Relaxed surfaces of Pd5Al3 (Pbam)

Miller indices refer to the conventional cell with roughly a = 5.4 Å, b = 10.5 Å, c = 4.0 Å. A slab's termination, or an adsorbate's site, needn't be the most stable one. Unless it was free, the lattice is the bulk crystal's, which may come from another functional.

A (201) slab (30 Al and 50 Pd atoms), relaxed in r2SCAN:
80
Lattice="9.714 0 0 0 10.5108 0 0 0 24.0944" pbc="T T F"
Pd 2.677 7.67 7.188
Pd 7.534 8.096 7.188
Al 0.305 6.781 7.279
Al 5.162 8.985 7.279
Pd 5.316 6.357 7.402
Pd 0.459 9.409 7.402
Al 7.937 0.051 7.531
Al 3.08 5.205 7.531
Pd 7.919 5.345 7.716
Pd 3.062 10.421 7.716
Pd 5.658 1.091 7.874
Al 0.875 1.527 7.911
Pd 8.096 2.503 7.925
Pd 3.239 2.752 7.925
Al 5.732 3.729 7.911
Pd 0.801 4.164 7.874
Pd 9.06 7.745 9.413
Pd 4.203 8.021 9.413
Pd 1.891 6.361 9.533
Al 6.681 6.743 9.452
Al 1.824 9.023 9.452
Pd 6.748 9.406 9.533
Pd 9.332 0.026 9.844
Pd 4.475 5.229 9.844
Al 9.343 5.265 9.814
Al 4.486 10.501 9.814
Pd 2.224 1.143 10.127
Al 7.147 1.494 10.114
Al 2.29 3.761 10.114
Pd 7.081 4.113 10.127
Pd 4.731 2.453 10.2
Pd 9.588 2.802 10.2
Pd 5.709 7.716 11.627
Pd 0.852 8.05 11.627
Al 3.29 6.729 11.69
Al 8.147 9.038 11.69
Pd 8.216 6.388 11.775
Pd 3.359 9.378 11.775
Al 1.093 0 12.047
Pd 5.95 0 12.047
Pd 1.093 5.255 12.047
Al 5.95 5.255 12.047
Pd 8.542 1.133 12.319
Pd 3.685 4.122 12.319
Al 3.754 1.473 12.404
Al 8.611 3.782 12.404
Pd 1.334 2.461 12.467
Pd 6.191 2.795 12.467
Pd 2.313 7.708 13.895
Pd 7.17 8.058 13.895
Pd 4.82 6.398 13.967
Al 9.61 6.749 13.981
Al 4.753 9.017 13.981
Pd 9.677 9.368 13.967
Al 7.415 0.009 14.281
Al 2.558 5.246 14.281
Pd 7.426 5.282 14.25
Pd 2.569 10.484 14.25
Pd 5.152 1.105 14.562
Al 0.363 1.488 14.643
Al 5.22 3.768 14.643
Pd 0.295 4.15 14.562
Pd 7.698 2.49 14.681
Pd 2.841 2.766 14.681
Pd 1.385 6.347 16.221
Al 6.169 6.782 16.183
Pd 8.662 7.758 16.169
Pd 3.805 8.008 16.169
Al 1.312 8.984 16.183
Pd 6.243 9.419 16.221
Pd 8.838 0.09 16.378
Pd 3.981 5.166 16.378
Al 8.821 5.306 16.564
Al 3.964 10.46 16.564
Pd 1.728 1.102 16.692
Pd 6.585 4.154 16.692
Al 6.739 1.526 16.816
Al 1.882 3.73 16.816
Pd 4.366 2.415 16.906
Pd 9.223 2.84 16.906

A (041) slab (30 Al and 50 Pd atoms), relaxed in r2SCAN:
80
Lattice="5.3759 0 0 0 19.2957 0 0 0 23.4284" pbc="T T F"
Pd 0.992 1.867 7.232
Al 2.649 9.182 7.227
Pd 1.696 11.515 7.232
Al 0.039 18.83 7.227
Pd 4.909 4.262 7.313
Al 0.866 6.641 7.287
Pd 3.155 13.91 7.313
Al 1.822 16.289 7.287
Al 3.57 2.061 7.412
Pd 2.213 4.418 7.428
Pd 5.306 9.175 7.375
Al 4.494 11.708 7.412
Pd 0.475 14.066 7.428
Pd 2.758 18.823 7.375
Pd 3.644 6.889 7.49
Pd 4.42 16.537 7.49
Al 0.876 3.292 9.335
Al 1.812 12.94 9.335
Pd 4.816 0.816 9.352
Pd 1.687 8.085 9.361
Pd 3.248 10.464 9.352
Pd 1.001 17.733 9.361
Al 2.624 5.737 9.476
Al 0.064 15.385 9.476
Pd 5.291 5.787 9.62
Al 4.483 8.253 9.609
Pd 2.773 15.434 9.62
Al 3.581 17.901 9.609
Pd 2.135 1.041 9.67
Pd 3.678 3.436 9.702
Pd 0.553 10.689 9.67
Pd 4.386 13.083 9.702
Pd 3.259 7.034 11.522
Al 1.81 9.505 11.543
Pd 4.805 16.682 11.522
Al 0.878 19.153 11.543
Pd 1.688 4.65 11.564
Pd 1 14.297 11.564
Pd 0 2.333 11.714
Al 2.688 2.333 11.714
Al 0 11.981 11.714
Pd 2.688 11.981 11.714
Pd 3.688 0.016 11.865
Al 4.498 4.809 11.885
Pd 0.571 7.28 11.906
Pd 4.376 9.664 11.865
Al 3.566 14.456 11.885
Pd 2.117 16.928 11.906
Pd 1.698 1.23 13.727
Pd 0.99 10.878 13.727
Pd 3.241 3.625 13.758
Al 1.795 6.06 13.819
Pd 2.603 8.527 13.809
Pd 4.823 13.273 13.758
Al 0.893 15.708 13.819
Pd 0.085 18.175 13.809
Al 5.312 8.576 13.953
Al 2.752 18.224 13.953
Al 4.499 1.373 14.094
Pd 0.56 3.85 14.076
Pd 4.375 6.229 14.068
Al 3.564 11.021 14.094
Pd 2.128 13.497 14.076
Pd 3.689 15.877 14.068
Pd 0.956 7.425 15.938
Pd 1.732 17.072 15.938
Pd 3.163 0.248 16.001
Al 1.806 2.605 16.016
Pd 4.901 9.896 16.001
Al 0.882 12.253 16.016
Pd 0.467 0.404 16.115
Pd 2.618 5.138 16.054
Al 3.554 7.673 16.141
Pd 2.221 10.052 16.115
Pd 0.07 14.786 16.054
Al 4.51 17.321 16.141
Pd 4.384 2.799 16.197
Al 5.337 5.131 16.202
Pd 3.68 12.447 16.197
Al 2.727 14.779 16.202

A (100) slab (12 Al and 20 Pd atoms), relaxed in r2SCAN:
32
Lattice="4.0454 0 0 0 10.5108 0 0 0 24.3538" pbc="T T F"
Pd 2.023 9.282 7.323
Pd 0 2.474 7.564
Al 2.023 6.752 7.605
Al 0 0.018 8.035
Pd 0 5.221 8.385
Al 2.023 3.656 8.583
Pd 0 7.958 8.645
Pd 2.023 1.117 9.058
Al 2.023 9.054 9.907
Pd 2.023 6.417 10.054
Pd 0 2.886 10.231
Pd 0 0.032 10.776
Al 0 5.263 10.946
Pd 0 7.755 11.416
Al 2.023 1.549 11.566
Pd 2.023 4.145 11.895
Pd 2.023 9.4 12.459
Al 2.023 6.804 12.787
Pd 0 2.5 12.938
Al 0 0.008 13.408
Pd 0 5.287 13.578
Pd 0 8.141 14.123
Pd 2.023 1.162 14.3
Al 2.023 3.799 14.447
Pd 2.023 6.372 15.296
Pd 0 2.702 15.709
Al 2.023 8.912 15.771
Pd 0 10.476 15.969
Al 0 5.274 16.319
Al 2.023 1.496 16.749
Pd 0 7.73 16.79
Pd 2.023 4.026 17.031

A (010) slab (6 Al and 10 Pd atoms), relaxed in r2SCAN:
16
Lattice="4.0454 0 0 0 5.3759 0 0 0 24.4279" pbc="T T F"
Pd 0 0.679 7.299
Al 2.023 1.759 8.231
Pd 2.023 4.344 8.46
Pd 0 2.682 9.559
Al 0 5.339 9.592
Pd 2.023 0.995 10.777
Al 2.023 3.571 11.004
Pd 0 4.822 12.02
Pd 0 2.134 12.408
Al 2.023 0.883 13.424
Pd 2.023 3.683 13.651
Al 0 2.651 14.836
Pd 0 5.37 14.869
Pd 2.023 1.656 15.968
Al 2.023 4.447 16.197
Pd 0 3.367 17.129

A (031) slab (24 Al and 40 Pd atoms), relaxed in r2SCAN with the first 24 atoms held:
64
Lattice="5.3759 0 0 0 16.0551 0 0 0 24.6767" pbc="T T F"
Pd 1.005 5.699 10.631
Pd 2.172 8.338 10.588
Al 3.57 5.946 10.916
Al 0 3.441 11.113
Pd 2.688 3.441 11.113
Al 1.806 0.935 11.31
Pd 4.371 1.182 11.594
Pd 3.204 14.599 11.638
Pd 0.516 14.836 11.912
Pd 1.683 12.198 11.955
Al 4.494 12.444 12.24
Pd 0 9.939 12.437
Al 2.688 9.939 12.437
Al 0.882 7.434 12.634
Pd 3.693 7.68 12.918
Pd 4.86 5.042 12.962
Pd 2.172 5.28 13.236
Pd 1.005 2.641 13.28
Al 3.57 2.888 13.564
Al 0 0.383 13.761
Pd 2.688 0.383 13.761
Al 1.806 13.932 13.958
Pd 4.371 14.179 14.243
Pd 3.204 11.541 14.286
Al 2.721 16.043 7.242
Pd 5.374 15.929 7.307
Al 0.903 13.534 7.459
Pd 3.638 13.765 7.627
Pd 4.934 11.18 7.813
Pd 2.23 11.353 7.919
Pd 1.029 8.804 8.07
Al 3.604 9.036 8.221
Al 0.057 6.514 8.375
Pd 2.797 6.525 8.545
Al 1.844 4.084 8.729
Pd 4.451 4.266 8.934
Pd 3.296 1.663 8.95
Pd 0.628 1.905 9.222
Pd 1.704 15.288 9.382
Al 4.48 15.536 9.586
Al 2.645 12.977 9.765
Pd 5.3 13.044 9.851
Al 0.887 10.519 9.951
Pd 4.851 8.076 10.319
Pd 3.689 10.726 10.29
Pd 0.522 11.81 14.539
Pd 1.68 9.151 14.574
Al 4.485 9.36 14.914
Pd 0.086 6.821 14.983
Al 2.734 6.886 15.081
Al 0.94 4.311 15.417
Pd 4.9 1.991 15.601
Pd 3.733 4.603 15.636
Pd 2.239 2.192 15.78
Pd 0.975 15.618 15.915
Al 3.592 15.856 16.123
Pd 2.61 13.372 16.335
Al 5.344 13.385 16.49
Al 1.754 10.881 16.645
Pd 4.36 11.089 16.793
Pd 3.093 8.585 16.944
Pd 1.689 6.083 17.126
Pd 0.401 8.705 17.052
Al 4.43 6.474 17.277
